Relaxed surfaces of Fe7Ga (I4/mmm)

Miller indices refer to the conventional cell with roughly a = 4.1 Å, c = 11.6 Å. A slab's termination, or an adsorbate's site, needn't be the most stable one. Unless it was free, the lattice is the bulk crystal's, which may come from another functional.

A (001) slab (14 Fe and 2 Ga atoms, net moment 36.9 μB), relaxed in r2SCAN with the first 8 atoms held:
16
Lattice="4.0589 0 0 0 4.0589 0 0 0 24.1924" pbc="T T F"
Fe 2.029 0 9.878
Fe 0 2.029 9.878
Ga 0 0 11.357
Fe 2.029 2.029 11.357
Fe 2.029 0 12.836
Fe 0 2.029 12.836
Fe 0 0 14.226
Fe 2.029 2.029 14.253
Fe 2.029 0 7.103
Fe 0 2.029 7.103
Fe 2.029 2.029 8.448
Fe 0 0 8.456
Fe 2.029 0 15.662
Fe 0 2.029 15.662
Fe 0 0 16.993
Ga 2.029 2.029 17.04

A (114) slab (42 Fe and 6 Ga atoms, net moment 110.7 μB), relaxed in r2SCAN:
48
Lattice="5.7402 0 0 2.8701 8.1358 0 0 0 24.3623" pbc="T T F"
Ga 2.87 2.105 6.931
Fe 1.468 0.028 7.114
Fe 4.272 0.028 7.114
Fe 5.74 2.093 7.108
Fe 5.74 6.15 7.105
Fe 2.87 6.192 7.138
Fe 4.312 4.166 7.154
Fe 7.169 4.166 7.154
Fe 2.87 0.05 9.137
Fe 1.439 2.113 9.108
Fe 4.301 2.113 9.108
Fe 2.87 4.117 9.113
Fe 5.74 4.135 9.134
Fe 4.297 6.135 9.103
Fe 7.183 6.135 9.103
Ga 5.74 0.061 9.18
Fe 2.87 2.092 11.149
Fe 5.74 2.072 11.141
Fe 4.301 4.09 11.137
Fe 7.179 4.09 11.137
Fe 1.441 0.075 11.215
Fe 4.299 0.075 11.215
Ga 5.74 6.145 11.157
Fe 2.87 6.155 11.17
Fe 1.441 2.058 13.147
Fe 4.299 2.058 13.147
Fe 2.87 0.041 13.213
Fe 5.74 0.061 13.222
Ga 2.87 4.123 13.205
Fe 5.74 4.114 13.192
Fe 4.309 6.179 13.226
Fe 7.171 6.179 13.226
Fe 2.87 2.083 15.225
Ga 5.74 2.071 15.182
Fe 2.87 6.134 15.229
Fe 5.74 6.151 15.249
Fe 1.439 0.02 15.254
Fe 4.301 0.02 15.254
Fe 4.313 4.133 15.259
Fe 7.167 4.133 15.259
Fe 1.468 2.105 17.248
Fe 4.272 2.105 17.248
Fe 5.74 4.076 17.224
Fe 4.299 6.102 17.208
Fe 7.182 6.102 17.208
Fe 5.74 0.04 17.254
Fe 2.87 4.119 17.257
Ga 2.87 0.028 17.431

A (100) slab (42 Fe and 6 Ga atoms, net moment 110.6 μB), relaxed in r2SCAN:
48
Lattice="4.0589 0 0 0 11.5311 0 0 0 24.2873" pbc="T T F"
Ga 0 5.766 6.928
Fe 2.029 1.489 7.053
Fe 0 2.918 7.058
Fe 2.029 4.308 7.136
Fe 2.029 7.223 7.136
Fe 0 8.613 7.058
Fe 2.029 10.042 7.053
Fe 0 0 7.153
Ga 2.029 0 9.122
Fe 0 1.481 9.078
Fe 2.029 2.874 9.083
Fe 0 4.299 9.075
Fe 2.029 5.766 9.109
Fe 0 7.232 9.075
Fe 2.029 8.657 9.083
Fe 0 10.05 9.078
Fe 0 0 11.122
Fe 2.029 1.481 11.139
Fe 0 2.896 11.12
Fe 2.029 4.285 11.142
Ga 0 5.766 11.107
Fe 2.029 7.246 11.142
Fe 0 8.635 11.12
Fe 2.029 10.05 11.139
Fe 0 1.48 13.145
Fe 0 4.285 13.148
Fe 0 7.246 13.148
Fe 0 10.051 13.145
Ga 2.029 0 13.18
Fe 2.029 2.87 13.167
Fe 2.029 5.766 13.166
Fe 2.029 8.661 13.167
Fe 0 0 15.178
Fe 2.029 1.466 15.212
Fe 0 2.891 15.205
Fe 2.029 4.284 15.21
Ga 0 5.766 15.165
Fe 2.029 7.247 15.21
Fe 0 8.64 15.205
Fe 2.029 10.065 15.212
Fe 2.029 5.766 17.134
Fe 0 1.457 17.151
Fe 2.029 2.848 17.229
Fe 0 4.276 17.234
Fe 0 7.255 17.234
Fe 2.029 8.683 17.229
Fe 0 10.074 17.151
Ga 2.029 0 17.36

A (112) slab (56 Fe and 8 Ga atoms, net moment 150.7 μB), relaxed in r2SCAN:
64
Lattice="5.7402 0 0 0 12.8808 0 0 0 24.4293" pbc="T T F"
Fe 0 7.808 7.222
Fe 2.87 7.815 7.204
Fe 1.422 5.897 7.755
Fe 4.318 5.897 7.755
Fe 1.353 12.386 7.865
Fe 4.387 12.386 7.865
Ga 2.87 3.856 8.167
Ga 2.87 10.36 8.187
Fe 0 3.898 8.321
Fe 0 10.388 8.387
Fe 1.47 1.905 8.909
Fe 4.27 1.905 8.909
Fe 1.456 8.417 9
Fe 4.284 8.417 9
Fe 0 6.492 9.646
Fe 2.87 6.471 9.64
Fe 2.87 0.036 9.654
Fe 0 0.094 9.708
Fe 1.439 4.547 10.226
Fe 4.301 4.547 10.226
Fe 1.443 11.01 10.305
Fe 4.298 11.01 10.305
Ga 0 2.584 10.874
Fe 2.87 2.59 10.881
Ga 0 9.034 10.944
Fe 2.87 9.058 10.956
Fe 1.438 0.654 11.606
Fe 4.302 0.654 11.606
Fe 1.439 7.069 11.552
Fe 4.302 7.069 11.552
Fe 0 5.162 12.189
Fe 2.87 5.17 12.177
Fe 2.87 11.647 12.241
Fe 0 11.639 12.252
Fe 1.432 3.273 12.823
Fe 4.309 3.273 12.823
Fe 1.431 9.739 12.877
Fe 4.309 9.739 12.877
Fe 0 1.337 13.548
Fe 0 7.75 13.473
Ga 2.87 7.774 13.485
Ga 2.87 1.344 13.555
Fe 1.427 5.798 14.124
Fe 4.313 5.798 14.124
Fe 1.431 12.261 14.203
Fe 4.309 12.261 14.203
Fe 2.87 3.833 14.721
Fe 0 3.891 14.775
Fe 0 10.337 14.79
Fe 2.87 10.316 14.783
Fe 1.414 8.391 15.43
Fe 4.326 8.391 15.43
Fe 1.4 2.023 15.52
Fe 4.34 2.023 15.52
Fe 2.87 6.421 16.042
Fe 2.87 0.029 16.108
Ga 0 6.448 16.242
Ga 0 0.072 16.262
Fe 1.517 4.423 16.564
Fe 4.223 4.423 16.564
Fe 1.448 10.911 16.674
Fe 4.292 10.911 16.674
Fe 0 8.993 17.226
Fe 2.87 9 17.207
